Relaxed structures from a DFT study of interstitial H near the interface of amorphous Hf0.5Zr0.5O2 on amorphous SiO2

They can include metastable forms and reference structures, such as a clean host or a free molecule. Learned potentials proposed many of the starting structures, and made any amorphous part.

A periodic cell (HHf40O300Si70Zr40, charge -2, net moment 1 μB), relaxed in HSE06:
451
Lattice="11 11 0 -11 11 0 0 0 24.4819" pbc="T T T"
O -3.919 14.661 0.08
O 7.064 14.657 0.096
Hf -2.936 18.357 0.124
Hf -2.998 7.353 0.159
Si -2.945 13.338 0.173
Si 8.03 13.34 0.197
Zr -7.728 10.692 0.295
Zr 3.279 10.722 0.298
O 0.764 8.632 0.473
O 0.766 19.595 0.461
O 1.168 3.276 0.566
O 1.236 14.268 0.585
O -3.909 12.172 0.823
O 7.074 12.208 0.909
Hf -6.693 7.538 0.985
Hf 4.318 7.567 0.956
O -1.628 13.774 1.046
O -1.666 2.778 1.085
Zr -0.355 15.679 1.143
Zr -0.406 4.665 1.159
O 6.24 7.982 1.224
O -2.225 16.736 1.242
O -4.776 7.984 1.255
Hf -0.209 10.225 1.272
O 1.546 11.23 1.326
Hf -0.229 21.163 1.28
O -2.313 5.761 1.37
O -1.961 8.694 1.438
O -9.465 11.184 1.354
O -1.952 19.679 1.446
Zr -3.64 10.123 1.525
Zr 7.324 10.075 1.533
O -7.511 9.251 1.911
O 3.454 9.257 1.931
O -7.041 11.81 1.903
O 3.959 11.836 1.921
O 9.132 11.143 2.025
O -1.858 11.172 2.019
Zr -8.779 13.088 2.084
Zr 2.238 13.111 2.133
O 0.558 5.931 2.358
O -6.855 14.26 2.405
O 0.614 16.907 2.38
O 3.348 6.686 2.49
O 4.18 14.295 2.459
O 3.365 17.675 2.541
Hf -5.344 12.902 2.67
Hf 5.672 12.9 2.705
O -3.591 13.862 2.791
O -5.091 10.826 2.93
O 7.404 13.921 2.944
Hf -3.207 15.867 2.876
Hf -3.193 4.907 3.049
O 0.224 9.07 2.995
O 5.889 10.814 2.951
O 0.223 20.047 3.009
O 0.283 1.691 3.058
Hf -1.69 1.905 3.135
O 0.298 12.696 3.06
Hf -1.661 12.963 3.144
O -1.218 4.152 3.213
O -1.206 15.169 3.153
O 7.577 9.162 3.336
O -5.188 16.361 3.32
O 1.784 3.663 3.404
Hf 1.664 7.621 3.357
O -3.351 9.239 3.382
Hf 1.609 18.576 3.402
O -5.132 5.412 3.481
Zr -1.62 8.262 3.542
O 1.798 14.643 3.484
Zr 3.789 4.912 3.564
Zr -7.286 10.445 3.561
Zr 3.732 10.455 3.583
Zr 3.82 15.932 3.639
Zr -1.632 19.268 3.644
O -2.842 17.605 3.878
O 2.58 12.034 3.999
O -8.406 12.05 3.974
O -2.769 6.619 4.084
Zr 0.319 5.018 4.393
O -2.663 11.643 4.431
O 8.267 11.622 4.42
Zr 0.259 16.026 4.476
O -0.082 7.103 4.589
O -8.23 8.794 4.551
O 2.765 8.787 4.55
O -5.583 12.746 4.628
O 5.357 12.729 4.646
O -0.112 18.085 4.593
O 2.159 6.006 4.656
O 2.154 16.997 4.722
Zr 6.782 10.101 4.913
Zr -4.233 10.21 4.913
O -3.43 15.32 4.927
Hf 1.159 2.048 5.029
Hf 1.167 13.102 5.054
O -0.982 2.416 5.222
O 4.784 10.14 5.226
O -6.239 10.224 5.221
O -0.984 13.541 5.222
Zr -4.474 17.206 5.239
O 3.909 3.937 5.333
O -3.454 4.409 5.287
Zr -4.452 6.301 5.428
O 3.93 14.958 5.401
O -1.781 20.142 5.441
O 6.269 8.173 5.524
O -4.781 8.268 5.453
O -1.716 8.915 5.481
O 4.509 6.335 5.556
O 4.532 17.373 5.626
O -10.648 11.228 5.662
O 0.331 11.294 5.686
O 1.28 3.929 5.849
O 1.279 14.956 5.918
O -0.894 5.281 6.088
Zr 9.294 11.356 6.146
Hf -6.785 8.431 6.214
Hf 4.235 8.368 6.229
Zr -1.699 11.608 6.191
O -0.911 16.31 6.204
Hf -6.486 13.267 6.343
Hf 4.517 13.255 6.378
Zr -2.108 3.66 6.522
Zr -1.12 7.281 6.509
Zr -2.343 14.922 6.541
Hf 2.789 5.229 6.618
O -8.494 12.702 6.64
O 2.512 12.719 6.66
Hf 2.8 16.243 6.668
O 7.378 10.665 6.781
O -3.562 10.765 6.755
Zr -1.21 18.32 6.836
O -3.409 16.784 6.921
O -3.087 6.632 7.021
O 2.938 9.816 7.215
O -8 9.869 7.236
Zr -9.953 10.109 7.154
Zr 0.992 10.125 7.157
O 8.448 12.834 7.226
O -2.603 13.028 7.217
O 0.55 8.116 7.271
O 0.702 19.131 7.304
O 3.132 7.077 7.49
O 4.956 11.615 7.532
O -6.006 11.671 7.544
O 6.025 13.902 7.643
O -4.988 14.004 7.571
O 3.247 18.077 7.584
O 10.022 10.367 7.815
O -1.009 10.495 7.803
H -2.761 18.886 7.856
O 3.476 3.758 7.965
O 1.25 5.538 8.045
O -5.829 8.798 7.966
O 5.112 8.75 8.003
O 3.508 14.747 8.01
O 0.1 2.977 8.14
O 1.306 16.531 8.097
Zr 6.845 11.949 8.286
Zr -4.143 12.059 8.299
O 0.133 13.922 8.255
O -5.335 5.751 8.448
O -2.181 4.278 8.452
Zr 1.909 2.267 8.562
O 5.546 5.824 8.564
Zr 1.943 13.269 8.598
O -2.176 15.239 8.648
O -9.797 11.346 8.746
O 1.243 11.32 8.753
Hf 4.003 10.446 8.933
Hf -3.295 17.087 8.915
Hf -3.291 6.02 8.981
Hf 1.736 7.375 8.995
Hf -6.93 10.466 8.956
Hf 1.755 18.381 9.015
O -1.287 6.608 9.087
O -1.206 17.555 9.121
Zr -0.193 4.642 9.209
Hf 5.204 14.908 9.301
Hf -5.814 14.963 9.274
Zr -0.162 15.614 9.263
Hf -6.143 7.457 9.411
Hf 4.84 7.482 9.527
O -7.825 8.741 9.636
O -4.892 10.519 9.627
O 6.043 10.472 9.648
O -7.491 12.435 9.578
O 3.518 12.408 9.618
O 3.133 8.74 9.65
O 8.472 12.042 9.723
O -2.484 12.139 9.69
O 0.427 8.882 9.763
Zr 10.275 10.695 9.794
Zr -0.736 10.781 9.79
O 0.446 19.873 9.839
O -4.082 7.624 9.867
O 6.871 7.595 9.983
O 3.298 6.245 10.131
O -4.936 13.231 10.098
O 3.398 17.198 10.125
O -4.01 4.542 10.245
O 6.041 13.184 10.171
O -4.065 15.618 10.252
O 1.432 3.581 10.365
O 1.475 14.579 10.44
O 0.809 6.165 10.548
Hf -2.909 13.97 10.586
O 0.884 17.168 10.58
O -1.938 9.332 10.688
O 9.068 9.287 10.74
Hf 8.034 13.813 10.669
O -1.147 3.704 10.908
Zr -0.691 7.63 10.923
Zr -3.938 9.424 11.01
Zr 7.058 9.399 11.021
O -6.965 14.825 11.02
O -1.081 14.763 11.002
Zr -0.678 18.579 10.961
O -0.042 0.959 11.094
O -0.008 11.983 11.112
O 4.064 14.803 11.053
O -5.914 8.44 11.342
O 5.052 8.454 11.434
O -7.055 10.741 11.386
O 3.885 10.739 11.494
Hf -6.747 12.803 11.487
Hf 4.234 12.776 11.536
Hf 2.503 5.124 11.552
Hf 2.541 16.135 11.556
Hf 0.296 2.674 11.906
O -2.157 6.621 11.928
O -2.155 17.584 11.935
Hf 0.323 13.682 11.987
Si -6.831 9.416 12.273
O -3.689 10.89 12.269
O 7.247 10.87 12.294
Si 4.155 9.428 12.374
O -8.567 13.016 12.442
O 2.433 13.017 12.517
O -3.002 13.412 12.463
O 7.97 13.358 12.546
O 0.313 7.81 12.603
O 0.331 18.687 12.641
O 0.961 4.405 13.049
O -8.129 8.788 13.012
O -5.47 12.702 12.969
O 5.492 12.697 13.04
O -3.81 8.212 13.051
O 7.199 8.201 13.059
O 2.889 8.758 13.138
Si -3.923 12.246 13.106
O 3.416 5.891 13.167
Si 7.018 12.196 13.17
O 0.947 15.403 13.158
O 3.446 16.949 13.152
Si -2.688 7.051 13.365
Si -2.701 18.012 13.362
O -5.839 9.778 13.537
O 5.157 9.775 13.635
O 0.318 1.969 13.797
Si -9.158 12.5 13.896
O 0.327 12.935 13.867
O -9.068 10.925 14.016
Si 1.856 12.487 13.972
O 1.98 10.916 14.122
O -3.342 5.868 14.243
Si 0.006 7.611 14.158
Si -4.858 8.713 14.234
Si 6.139 8.661 14.247
O -3.378 16.813 14.2
Si -0.002 18.569 14.197
O -1.598 7.788 14.317
O -1.61 18.739 14.324
O -1.387 4.197 14.355
Si -8.785 9.406 14.373
Si 0.203 4.602 14.506
Si 4.285 6.042 14.504
O 5.331 7.301 14.511
Si 2.237 9.395 14.487
Si 4.296 17.092 14.498
O -5.668 7.365 14.573
O -1.394 15.205 14.563
Si 0.207 15.603 14.621
O 7.439 11.896 14.701
O -3.506 11.959 14.651
O 5.055 15.668 14.721
O 0.395 6.18 14.769
O -5.996 15.601 14.76
O 0.385 17.182 14.903
O 0.856 19.732 14.904
O 0.861 8.714 14.957
O -8.242 13.175 15.017
O 2.786 13.167 15.082
Si -2.624 4.796 15.225
Si -2.7 15.831 15.299
O 7.057 9.338 15.398
O -3.922 9.43 15.35
O -7.74 9.324 15.596
O 3.245 9.309 15.746
O -3.788 3.84 15.845
Si -3.25 10.874 15.797
O 0.676 3.907 15.889
O 3.508 6.332 15.919
Si 7.62 10.813 15.857
O -3.838 14.824 15.898
O 3.441 17.306 15.88
O 0.72 14.899 15.987
Si -5.456 14.881 16.11
Si 5.602 14.953 16.067
O -1.682 10.912 16.262
O 9.151 10.877 16.404
O -6.106 13.416 16.409
O 4.977 13.492 16.381
O -1.895 5.482 16.491
Si -7.666 12.99 16.508
Si 3.446 13.015 16.538
O -2.162 16.718 16.539
O 0.227 1.472 16.917
O -7.997 11.509 17.034
O 0.399 12.419 16.962
Si -7.63 9.949 17.071
O 6.728 11.222 17.134
O 3.249 11.534 17.115
Si 0.834 2.973 17.189
Si 3.338 9.942 17.218
O -3.973 11.274 17.179
Si 4.294 6.221 17.336
Si 0.954 13.941 17.257
O 5.07 15.853 17.328
Si 4.146 17.193 17.334
O -6.003 15.753 17.381
O 2.429 2.924 17.479
O 5.576 7.197 17.512
O -6.119 9.936 17.524
Si -0.921 11.636 17.508
O 2.552 13.935 17.527
Si 9.966 11.672 17.559
O -5.815 7.389 17.659
O 4.756 9.652 17.876
Si -2.142 5.728 18.055
O -8.496 9.065 18.097
Si -2.058 16.762 18.136
O -3.485 6.537 18.225
O 2.316 9.183 18.214
Si -4.786 10.384 18.227
Si 6.137 10.31 18.304
O -1.78 12.777 18.3
O 9.092 12.814 18.337
O 0.088 3.499 18.536
O 3.253 6.639 18.495
O 3.023 17.416 18.48
O -0.916 6.576 18.634
O 0.231 14.417 18.629
O -0.701 17.51 18.575
Si -4.615 7.51 18.729
O -4.042 9.018 18.684
O 7.054 9.031 18.674
O -0.581 10.546 18.662
O 10.394 10.622 18.715
O -2.219 15.285 18.737
O -2.357 4.344 18.85
Si 6.503 7.513 18.796
O -3.237 17.569 18.816
Si -1.372 3.116 19.148
Si -1.27 14.069 19.139
Si 2.583 7.933 19.223
Si 2.632 18.853 19.165
O -5.037 11.262 19.542
O 5.96 11.229 19.601
O 1.188 7.466 19.795
O 1.22 18.679 19.854
Si -0.365 7.212 19.998
Si -0.304 18.233 19.962
O -5.059 7.061 20.221
O 5.761 7.207 20.192
Si -1.076 10.217 20.173
Si 9.901 10.197 20.202
O -7.311 8.302 20.318
O -1.089 8.617 20.349
O -1.139 19.588 20.276
O -2.561 10.782 20.438
O 3.503 8.416 20.479
O 8.427 10.763 20.531
Si -3.982 11.481 20.734
O -1.369 2.874 20.761
Si 7.006 11.472 20.793
O -1.355 13.865 20.751
O -3.812 13.064 20.904
O 7.181 13.058 20.936
O -0.594 6.167 21.216
Si -6.247 7.49 21.238
O -0.076 10.923 21.239
O -0.517 17.168 21.168
Si 4.637 7.571 21.282
O -0.074 21.856 21.272
Si -2.66 2.83 21.748
Si -2.657 13.837 21.721
O 3.915 6.247 21.865
O 3.965 17.221 21.852
O -3.209 4.295 22.125
O -4.625 10.875 22.063
O 6.327 10.904 22.126
O -3.215 15.3 22.098
O -5.581 8.443 22.375
O 5.376 8.463 22.427
O 1.014 7.513 22.646
O 1.063 18.499 22.625
O 1.001 1.818 22.723
Si -10.558 11.277 22.738
Si 0.434 11.301 22.721
O 0.998 12.835 22.738
Si -0.304 17.57 22.731
Si -0.361 6.595 22.767
O -5.79 15.197 22.822
O 5.21 15.169 22.829
O 2.612 4.058 22.92
O 2.62 15.053 22.905
Si 3.88 5.104 23.032
O 1.727 10.244 23.042
Si 3.889 16.09 23.03
Si -4.885 9.711 23.116
O -9.256 10.23 23.06
O -2.424 13.05 23.127
Si 6.113 9.711 23.16
O 8.565 13.04 23.158
O -1.551 18.43 23.234
Si -4.305 4.595 23.29
O -1.599 7.454 23.278
Si -4.295 15.608 23.275
Si 1.6 8.642 23.606
Si 1.62 19.616 23.607
Si 1.944 2.773 23.662
O -4.233 6.13 23.681
Si 1.977 13.766 23.662
O -4.213 17.141 23.674
O -0.189 5.368 23.809
O -0.11 16.349 23.77
O -3.536 9.332 23.938
O 7.495 9.335 23.918
O 10.435 10.948 23.92
O -0.576 10.953 23.899
O -7.815 8.535 24.008
O 3.169 8.563 24
O -5.817 10.305 24.295
O 3.085 12.747 24.262
O -7.972 12.766 24.322
O 3.931 5.878 24.439
O 5.224 10.267 24.399
O 3.927 16.861 24.439
